Relaxed point defects in MnFe2Co3 (P4/mmm)

Each is one defect in a periodic cell, named by the atoms that it adds and removes. Nearby atoms may have rearranged, and its site needn't be the most stable one. Unless it was free, the lattice is the bulk crystal's, which may come from another functional.

One Mn vacancy (Co36Fe24Mn11, net moment 166.8 μB), relaxed in r2SCAN:
71
Lattice="-8.5244 5.6829 0 -17.0488 0 0 -5.6829 0 8.5562" pbc="T T T"
Mn -14.184 0.004 0.007
Mn -8.527 0.002 0.004
Mn -19.893 2.832 0.006
Mn -14.207 2.839 0.002
Mn -5.684 2.833 0.003
Mn -17.046 2.857 0.009
Mn -19.888 5.682 0.005
Mn -14.21 5.682 0.001
Co -18.444 1.388 1.472
Co -15.659 1.387 1.465
Co -12.78 1.429 1.497
Co -9.946 1.434 1.497
Co -7.114 1.428 1.494
Co -4.252 1.407 1.495
Co -24.178 4.285 1.47
Co -21.311 4.257 1.503
Co -18.472 4.257 1.504
Co -15.63 4.257 1.503
Co -12.774 4.261 1.496
Co -9.902 4.301 1.514
Fe -17.039 0.005 2.89
Fe -14.208 0.001 2.853
Fe -11.366 0.002 2.861
Fe -8.53 0.002 2.857
Fe -22.735 2.834 2.851
Fe -19.888 2.831 2.858
Fe -17.053 2.833 2.858
Fe -14.205 2.839 2.852
Fe -11.36 2.846 2.86
Fe -8.519 2.836 2.86
Fe -14.207 5.682 2.851
Fe -11.366 5.682 2.864
Co -21.322 1.407 4.292
Co -18.464 1.424 4.287
Co -15.625 1.427 4.28
Co -12.794 1.43 4.286
Co -9.94 1.414 4.291
Co -7.103 1.408 4.293
Co -24.148 4.256 4.278
Co -21.313 4.255 4.278
Co -18.468 4.257 4.285
Co -15.63 4.259 4.274
Co -12.796 4.261 4.293
Co -9.944 4.257 4.289
Fe -19.893 0.001 5.71
Fe -11.373 0.003 5.702
Fe -22.73 2.83 5.707
Fe -19.898 2.831 5.705
Fe -11.372 2.839 5.712
Fe -8.52 2.829 5.711
Fe -14.25 2.872 5.74
Fe -17.021 5.636 5.739
Fe -14.252 5.635 5.734
Fe -25.575 5.679 5.706
Fe -22.729 5.678 5.701
Fe -17.004 2.885 5.752
Co -15.629 1.391 7.046
Co -18.502 4.258 7.047
Co -21.34 1.388 7.095
Co -18.465 1.425 7.059
Co -12.798 1.432 7.061
Co -9.935 1.408 7.062
Co -7.063 1.391 7.102
Co -26.996 4.257 7.063
Co -24.153 4.251 7.061
Co -21.316 4.256 7.06
Co -12.808 4.3 7.102
Mn -17.016 2.873 8.518
Mn -14.255 2.874 8.517
Mn -17.016 5.631 8.516
Co -14.231 5.655 8.544

One Fe vacancy (Co36Fe23Mn12, net moment 166.1 μB), relaxed in r2SCAN:
71
Lattice="-8.5244 5.6829 0 -17.0488 0 0 -5.6829 0 8.5562" pbc="T T T"
Mn -19.885 2.831 0
Mn -5.685 2.84 0.002
Mn -11.316 2.888 0.039
Mn -8.568 2.88 0.03
Mn -11.327 5.634 0.03
Mn -8.569 5.633 0.023
Co -18.446 1.421 1.524
Co -15.645 1.398 1.504
Co -12.778 1.427 1.496
Co -9.944 1.392 1.508
Co -7.114 1.432 1.497
Co -4.25 1.408 1.497
Co -24.142 4.282 1.526
Co -21.307 4.257 1.497
Co -18.469 4.256 1.495
Co -15.632 4.257 1.492
Co -12.817 4.259 1.508
Fe -11.328 2.877 2.807
Fe -8.569 2.873 2.813
Fe -11.333 5.633 2.812
Co -25.6 5.65 2.822
Fe -14.189 0.002 2.858
Fe -5.687 0.003 2.851
Fe -22.729 2.834 2.853
Fe -19.89 2.835 2.855
Fe -17.047 2.85 2.858
Fe -14.211 2.832 2.852
Fe -19.89 5.679 2.856
Fe -17.047 5.681 2.854
Co -21.3 1.41 4.268
Co -18.462 1.401 4.268
Co -15.647 1.396 4.258
Co -12.777 1.425 4.269
Co -9.946 1.429 4.271
Co -7.112 1.428 4.267
Co -24.162 4.267 4.268
Co -21.309 4.258 4.279
Co -18.472 4.258 4.278
Co -15.629 4.257 4.264
Co -12.777 4.26 4.269
Co -9.928 4.274 4.266
Fe -17.044 0 5.71
Fe -14.207 0 5.698
Fe -11.364 0.002 5.705
Fe -8.53 0.002 5.693
Fe -5.68 -0.001 5.687
Fe -22.732 2.835 5.696
Fe -19.888 2.832 5.705
Fe -17.054 2.834 5.694
Fe -14.203 2.837 5.689
Fe -11.362 2.84 5.701
Fe -8.52 2.835 5.699
Fe -28.414 5.681 5.703
Co -15.627 4.259 6.993
Co -21.318 1.408 7.061
Co -18.461 1.425 7.064
Co -15.627 1.427 7.056
Co -12.793 1.428 7.061
Co -9.937 1.413 7.064
Co -7.103 1.408 7.058
Co -26.991 4.258 7.055
Co -24.149 4.258 7.055
Co -21.312 4.258 7.055
Co -18.463 4.259 7.061
Co -12.794 4.26 7.06
Mn -17.047 0 8.554
Mn -14.206 0.001 8.553
Mn -11.366 0.001 8.554
Mn -22.73 2.833 8.552
Mn -19.89 2.835 8.555
Mn -28.413 5.682 8.555

One Co vacancy (Co35Fe24Mn12, net moment 165.5 μB), relaxed in r2SCAN:
71
Lattice="-8.5244 5.6829 0 -17.0488 0 0 -5.6829 0 8.5562" pbc="T T T"
Mn -17.002 0.048 0.039
Mn -14.254 0.048 0.039
Mn -19.89 2.845 0
Mn -17.002 2.793 0.039
Mn -14.254 2.793 0.039
Mn -11.366 2.844 0
Mn -19.89 5.681 0
Mn -11.366 5.68 0
Co -18.501 1.421 1.507
Co -12.755 1.421 1.509
Co -9.94 1.421 1.496
Co -7.104 1.421 1.495
Co -4.266 1.421 1.493
Co -24.153 4.235 1.507
Co -21.32 4.272 1.496
Co -18.46 4.253 1.496
Co -15.628 4.289 1.507
Co -12.796 4.252 1.496
Co -9.935 4.271 1.496
Fe -17.005 0.045 2.807
Fe -14.251 0.046 2.807
Fe -17.005 2.796 2.807
Fe -14.251 2.796 2.807
Fe -22.731 2.843 2.855
Fe -19.893 2.848 2.853
Fe -11.361 2.847 2.854
Fe -8.527 2.843 2.856
Fe -19.886 5.677 2.854
Fe -17.051 5.682 2.856
Fe -14.206 5.682 2.855
Fe -11.369 5.677 2.853
Co -21.312 1.421 4.265
Co -18.461 1.421 4.271
Co -15.628 1.421 4.285
Co -12.791 1.421 4.272
Co -9.944 1.421 4.28
Co -7.107 1.421 4.278
Co -24.154 4.272 4.273
Co -21.319 4.271 4.268
Co -18.46 4.255 4.27
Co -15.63 4.252 4.273
Co -12.794 4.253 4.268
Co -9.936 4.27 4.27
Fe -22.737 2.846 5.694
Fe -19.887 2.843 5.69
Fe -17.05 2.843 5.704
Fe -14.204 2.845 5.7
Fe -11.367 2.846 5.697
Fe -8.523 2.847 5.706
Fe -28.412 5.681 5.69
Fe -25.574 5.681 5.704
Fe -22.728 5.679 5.7
Fe -19.891 5.679 5.697
Fe -17.048 5.678 5.706
Fe -14.213 5.678 5.694
Co -21.311 1.421 6.994
Co -18.478 1.421 7.063
Co -15.626 1.421 7.058
Co -12.785 1.421 7.056
Co -9.947 1.421 7.057
Co -7.097 1.421 7.063
Co -27.002 4.272 7.064
Co -24.144 4.255 7.066
Co -21.311 4.252 7.06
Co -18.478 4.253 7.064
Co -15.62 4.269 7.066
Co -12.786 4.272 7.06
Mn -14.206 2.845 8.554
Mn -11.366 2.846 8.553
Mn -22.731 5.679 8.554
Mn -19.89 5.678 8.553
